Relaxed crystal structures

GaSe (P-3m1), relaxed in r2SCAN+D4:
{"group": "P-3m1", "cell": {"a": 3.77, "c": 8.036}, "sites": [["Ga", "2c", 0, 0, 0.1509], ["Se", "2d", "1/3", "2/3", 0.2935]]}

Ga2SeS (P3m1), relaxed in r2SCAN+D4:
{"group": "P3m1", "cell": {"a": 3.682, "c": 7.898}, "sites": [["Ga", "1a", 0, 0, 0.154], ["Ga", "1a", 0, 0, 0.8467], ["S", "1b", "1/3", "2/3", 0.2835], ["Se", "1c", "2/3", "1/3", 0.6967]]}

GaSe (P-6m2), relaxed in r2SCAN+D4:
{"group": "P-6m2", "cell": {"a": 3.757, "c": 16.132}, "sites": [["Ga", "2g", 0, 0, 0.0754], ["Se", "2h", "1/3", "2/3", 0.1469], ["Ga", "2h", "1/3", "2/3", 0.4247], ["Se", "2i", "2/3", "1/3", 0.3531]]}

GaSe (P3m1), relaxed in r2SCAN+D4:
{"group": "P3m1", "cell": {"a": 3.762, "c": 16.11}, "sites": [["Ga", "1a", 0, 0, 0.0753], ["Ga", "1a", 0, 0, 0.9244], ["Se", "1b", "1/3", "2/3", 0.1468], ["Se", "1b", "1/3", "2/3", 0.8529], ["Ga", "1b", "1/3", "2/3", 0.4254], ["Ga", "1b", "1/3", "2/3", 0.5758], ["Se", "1a", 0, 0, 0.354], ["Se", "1c", "2/3", "1/3", 0.6473]]}

Ga4Se3S (P3m1), relaxed in r2SCAN+D4:
{"group": "P3m1", "cell": {"a": 3.726, "c": 15.932}, "sites": [["Ga", "1a", 0, 0, 0.0761], ["Ga", "1a", 0, 0, 0.9237], ["S", "1b", "1/3", "2/3", 0.1388], ["Se", "1c", "2/3", "1/3", 0.8507], ["Ga", "1a", 0, 0, 0.4155], ["Ga", "1a", 0, 0, 0.5677], ["Se", "1c", "2/3", "1/3", 0.3424], ["Se", "1b", "1/3", "2/3", 0.641]]}

GaAlSe2 (P-3m1), relaxed in r2SCAN+D4:
{"group": "P-3m1", "cell": {"a": 3.764, "c": 16.307}, "sites": [["Ga", "2c", 0, 0, 0.0743], ["Se", "2d", "1/3", "2/3", 0.1448], ["Al", "2c", 0, 0, 0.5786], ["Se", "2d", "1/3", "2/3", 0.648]]}
